Relaxed structures: Pm-3m HoMg(100) on Im-3m W(110)

3 cells of HoMg(100) on 6 of W(110), with [011] along [1-1-1]; the film is strained by +2.8% and −3.1% in the plane and +0.6% along its normal. The learned potential PET-MAD placed the film on the substrate, for up to three pairs of terminations. DFT then relaxed up to 6 Å on each side of the interface, with the rest of the substrate held and the rest of the film rigid, and the same atoms of each slab alone.

The interface (12 Ho, 12 Mg and 36 W atoms), relaxed in r2SCAN+rVV10:
60
Lattice="5.4713 0 0 -2.7356 7.7376 0 0 0 40.32" pbc="T T F"
W 0.913 1.292 6.522
W 3.648 1.292 6.522
W 0.001 3.872 6.522
W 2.736 3.872 6.522
W -0.911 6.451 6.522
W 1.825 6.451 6.522
W 0.001 0.001 8.673
W 2.737 0.001 8.673
W -0.911 2.58 8.673
W 1.825 2.58 8.673
W -1.823 5.16 8.673
W 0.913 5.16 8.673
W 0.912 1.29 10.901
W 3.648 1.29 10.901
W 0 3.869 10.901
W 2.736 3.869 10.901
W -0.912 6.448 10.901
W 1.824 6.448 10.901
W 2.735 0.003 13.132
W -0.912 2.583 13.131
W 1.823 2.579 13.136
W -1.824 5.159 13.136
W 0.91 5.159 13.132
W 2.734 7.735 13.133
W 0.916 1.297 15.37
W 3.641 1.283 15.37
W 0 3.87 15.368
W 2.734 3.873 15.367
W -0.921 6.444 15.369
W 1.825 6.454 15.37
W 2.757 0.051 17.558
W 1.79 2.555 17.595
W 4.54 2.616 17.552
W 0.915 5.145 17.583
W -1.809 5.175 17.594
W 2.722 7.684 17.577
Ho -0.151 1.411 20.105
Ho 2.544 3.96 20.088
Ho -0.333 6.495 20.094
Mg 2.539 1.386 22.148
Mg -0.214 3.975 22.186
Mg 2.464 6.543 22.157
Ho -0.22 1.389 23.997
Ho 2.512 3.971 24.021
Ho -0.239 6.55 24.015
Mg 2.508 1.391 25.887
Mg -0.227 3.971 25.887
Mg 2.508 6.55 25.887
Ho -0.227 1.391 27.779
Ho 2.508 3.971 27.779
Ho -0.227 6.55 27.779
Mg 2.511 1.391 29.681
Mg -0.225 3.97 29.681
Mg 2.511 6.55 29.681
Ho -0.225 1.39 31.62
Ho 2.51 3.969 31.62
Ho -0.225 6.549 31.62
Mg 2.513 1.391 33.603
Mg -0.223 3.97 33.603
Mg 2.513 6.55 33.603

The strained slab of Pm-3m HoMg(100) alone (12 Ho and 12 Mg atoms), relaxed in r2SCAN+rVV10:
24
Lattice="5.4713 0 0 -2.7356 7.7376 0 0 0 26.88" pbc="T T F"
Ho -0.245 1.404 6.866
Ho 2.49 3.983 6.866
Ho -0.245 6.562 6.866
Mg 2.49 1.404 8.668
Mg -0.245 3.983 8.668
Mg 2.49 6.562 8.668
Ho -0.246 1.404 10.53
Ho 2.49 3.983 10.53
Ho -0.246 6.562 10.53
Mg 2.49 1.404 12.444
Mg -0.246 3.983 12.444
Mg 2.49 6.562 12.444
Ho -0.246 1.404 14.336
Ho 2.49 3.983 14.336
Ho -0.246 6.562 14.336
Mg 2.492 1.404 16.238
Mg -0.244 3.983 16.238
Mg 2.492 6.562 16.238
Ho -0.244 1.403 18.177
Ho 2.492 3.982 18.177
Ho -0.244 6.561 18.177
Mg 2.494 1.404 20.161
Mg -0.242 3.983 20.161
Mg 2.494 6.562 20.161

The interface (12 Ho, 12 Mg and 36 W atoms), relaxed in r2SCAN+rVV10:
60
Lattice="5.4713 0 0 -2.7356 7.7376 0 0 0 40.32" pbc="T T F"
W 0.913 1.292 7.233
W 3.648 1.292 7.233
W 0.001 3.872 7.233
W 2.736 3.872 7.233
W -0.911 6.451 7.233
W 1.825 6.451 7.233
W 0.001 0.001 9.384
W 2.737 0.001 9.384
W -0.911 2.58 9.384
W 1.825 2.58 9.384
W -1.823 5.16 9.384
W 0.913 5.16 9.384
W 0.912 1.29 11.612
W 3.648 1.29 11.612
W 0 3.869 11.612
W 2.736 3.869 11.612
W -0.912 6.448 11.612
W 1.824 6.448 11.612
W 0.001 0.003 13.842
W 2.735 0 13.841
W -0.912 2.579 13.841
W 1.822 2.577 13.843
W 0.912 5.162 13.841
W 3.647 5.156 13.841
W 0.911 1.29 16.079
W 3.647 1.29 16.07
W 0.009 3.869 16.073
W 2.738 3.87 16.074
W -0.922 6.449 16.073
W 1.82 6.448 16.074
W -0.889 2.585 18.236
W -0.025 7.734 18.238
W 3.624 5.121 18.261
W 0.933 5.197 18.261
W 5.447 0.001 18.354
W 1.846 2.581 18.353
Mg 3.645 1.294 20.385
Mg 0.237 3.838 20.42
Mg -1.155 6.479 20.42
Ho 3.093 3.878 21.544
Ho 1.462 6.441 21.53
Ho 0.91 1.291 21.588
Mg 3.644 1.289 23.505
Mg 0.621 3.901 23.517
Mg -1.548 6.421 23.519
Ho 0.905 1.29 25.514
Ho 3.64 3.87 25.514
Ho 0.905 6.449 25.514
Mg 3.64 1.29 27.407
Mg 0.905 3.87 27.407
Mg -1.831 6.449 27.407
Ho 0.905 1.29 29.336
Ho 3.641 3.869 29.336
Ho 0.905 6.448 29.336
Mg 3.645 1.292 31.261
Mg 0.909 3.871 31.261
Mg -1.827 6.45 31.261
Ho 0.909 1.29 33.129
Ho 3.645 3.869 33.129
Ho 0.909 6.448 33.129

The strained slab of Pm-3m HoMg(100) alone (12 Ho and 12 Mg atoms), relaxed in r2SCAN+rVV10:
24
Lattice="5.4713 0 0 -2.7356 7.7376 0 0 0 26.88" pbc="T T F"
Mg 3.639 1.297 6.742
Mg 0.906 3.873 6.743
Mg -1.836 6.45 6.742
Ho 0.901 1.293 8.75
Ho 3.638 3.873 8.751
Ho 0.904 6.453 8.75
Mg 3.636 1.294 10.664
Mg 0.902 3.873 10.663
Mg -1.833 6.453 10.664
Ho 0.901 1.294 12.549
Ho 3.636 3.873 12.549
Ho 0.901 6.452 12.549
Mg 3.636 1.294 14.441
Mg 0.901 3.873 14.441
Mg -1.835 6.452 14.441
Ho 0.901 1.293 16.371
Ho 3.636 3.872 16.371
Ho 0.901 6.451 16.371
Mg 3.641 1.295 18.296
Mg 0.905 3.875 18.296
Mg -1.831 6.454 18.296
Ho 0.905 1.293 20.164
Ho 3.641 3.872 20.164
Ho 0.905 6.451 20.164
